Relaxed point defects in Pr2Ti3O8Cl2 (Pbcn)

Each is one defect in a periodic cell, named by the atoms that it adds and removes. Nearby atoms may have rearranged, and its site needn't be the most stable one. Unless it was free, the lattice is the bulk crystal's, which may come from another functional.

Ti in place of one Pr atom (Cl16O64Pr15Ti25, charge +2, atomic moments summing to 0.8 μB), loosely relaxed in r2SCAN:
120
Lattice="0 0 -10.1011 0 -11.6819 0 -14.8317 0 0" pbc="T T T"
Cl -13.854 -1.467 -10.066
Cl -8.538 -7.051 -10.001
Pr -9.82 -4.214 -9.961
O -1.102 -6.403 -9.775
O -6.265 -0.525 -9.798
O -6.191 -9.572 -9.737
O -1.221 -3.772 -9.69
Ti -11.799 -9.73 -9.637
Ti -12.464 -6.665 -9.488
Ti -9.761 -0.901 -9.484
O -3.87 -11.328 -9.256
O -3.506 -5.513 -9.237
Ti -7.41 -10.605 -8.859
O -11.436 -8.209 -8.815
O -3.259 -8.215 -8.845
Ti -0.035 -4.819 -8.797
O -10.717 -2.256 -8.81
O -4.121 -2.349 -8.836
O -10.824 -10.967 -8.68
O -11.288 -5.513 -8.419
Ti -2.413 -6.764 -8.218
Ti -4.982 -0.9 -8.236
Cl -13.543 -10.393 -7.902
O -8.549 -9.508 -7.914
O -13.669 -6.393 -7.882
O -13.64 -3.77 -7.922
O -8.585 -0.468 -7.891
Pr -2.387 -10.083 -7.687
Cl -6.323 -7.046 -7.652
Pr -5.01 -4.247 -7.693
Cl -1.065 -1.155 -7.669
Cl -8.523 -4.587 -7.46
Pr -12.559 -1.666 -7.519
Pr -9.692 -7.359 -7.392
O -6.283 -11.171 -7.266
O -1.194 -7.974 -7.199
O -1.124 -5.344 -7.246
O -6.22 -2.113 -7.219
Ti -9.747 -10.68 -6.881
Ti -12.404 -4.972 -6.899
O -3.513 -6.218 -6.706
O -3.894 -0.356 -6.725
O -10.68 -9.271 -6.305
O -4.146 -9.342 -6.313
Ti 0.001 -6.917 -6.312
O -11.568 -3.497 -6.326
O -3.258 -3.515 -6.312
Ti -7.395 -1.048 -6.337
O -10.941 -0.303 -6.044
O -11.285 -6.205 -5.883
Ti -5.018 -10.784 -5.707
Ti -2.416 -4.966 -5.679
O -8.581 -11.103 -5.362
O -13.605 -7.977 -5.444
O -8.65 -2.069 -5.437
O -13.68 -5.349 -5.348
Cl -0.994 -10.436 -5.179
Pr -5.024 -7.444 -5.151
Pr -2.39 -1.625 -5.199
Cl -6.296 -4.619 -5.132
Pr -12.493 -10.073 -5.007
Cl -13.678 -1.157 -4.983
Cl -8.517 -7.039 -4.895
Pr -9.817 -4.213 -4.909
O -6.227 -9.572 -4.655
O -1.12 -6.384 -4.727
O -1.196 -3.747 -4.661
O -6.311 -0.514 -4.743
Ti -9.879 -0.889 -4.495
Ti -12.419 -6.773 -4.388
O -3.894 -11.342 -4.215
O -3.504 -5.5 -4.172
Ti -7.441 -10.601 -3.757
O -3.259 -8.196 -3.799
Ti -0.003 -4.815 -3.783
O -10.738 -2.309 -3.841
O -4.145 -2.35 -3.796
O -11.586 -8.24 -3.749
O -10.985 -11.29 -3.424
O -11.301 -5.512 -3.374
Ti -2.391 -6.765 -3.16
Ti -5.005 -0.905 -3.193
O -13.616 -3.755 -2.898
O -8.693 -9.583 -2.846
O -13.67 -6.405 -2.818
O -8.611 -0.509 -2.841
Pr -2.41 -10.094 -2.705
Cl -1.085 -1.163 -2.671
Cl -6.3 -7.053 -2.597
Pr -5.017 -4.247 -2.633
Pr -9.839 -7.464 -2.377
Cl -8.554 -4.632 -2.404
Pr -12.475 -1.608 -2.39
O -6.302 -11.166 -2.213
Cl -13.579 -10.479 -2.193
O -1.098 -5.374 -2.188
O -6.226 -2.114 -2.164
O -1.17 -8.008 -2.145
Ti -9.879 -10.901 -1.918
Ti -12.407 -4.944 -1.901
O -3.497 -6.237 -1.656
O -3.899 -0.374 -1.685
O -4.122 -9.349 -1.277
O -11.55 -3.506 -1.261
O -3.231 -3.53 -1.285
Ti -7.384 -1.044 -1.262
Ti -14.787 -6.99 -1.243
O -10.808 -9.439 -1.06
O -10.846 -0.513 -0.934
O -11.301 -6.206 -0.84
Ti -4.98 -10.79 -0.659
Ti -2.391 -4.988 -0.651
O -8.535 -11.149 -0.329
O -13.517 -7.999 -0.319
O -13.657 -5.367 -0.283
O -8.595 -2.103 -0.322
Cl -1.114 -10.57 -0.192
Pr -5.017 -7.452 -0.116
Cl -6.299 -4.631 -0.081
Pr -2.358 -1.651 -0.133
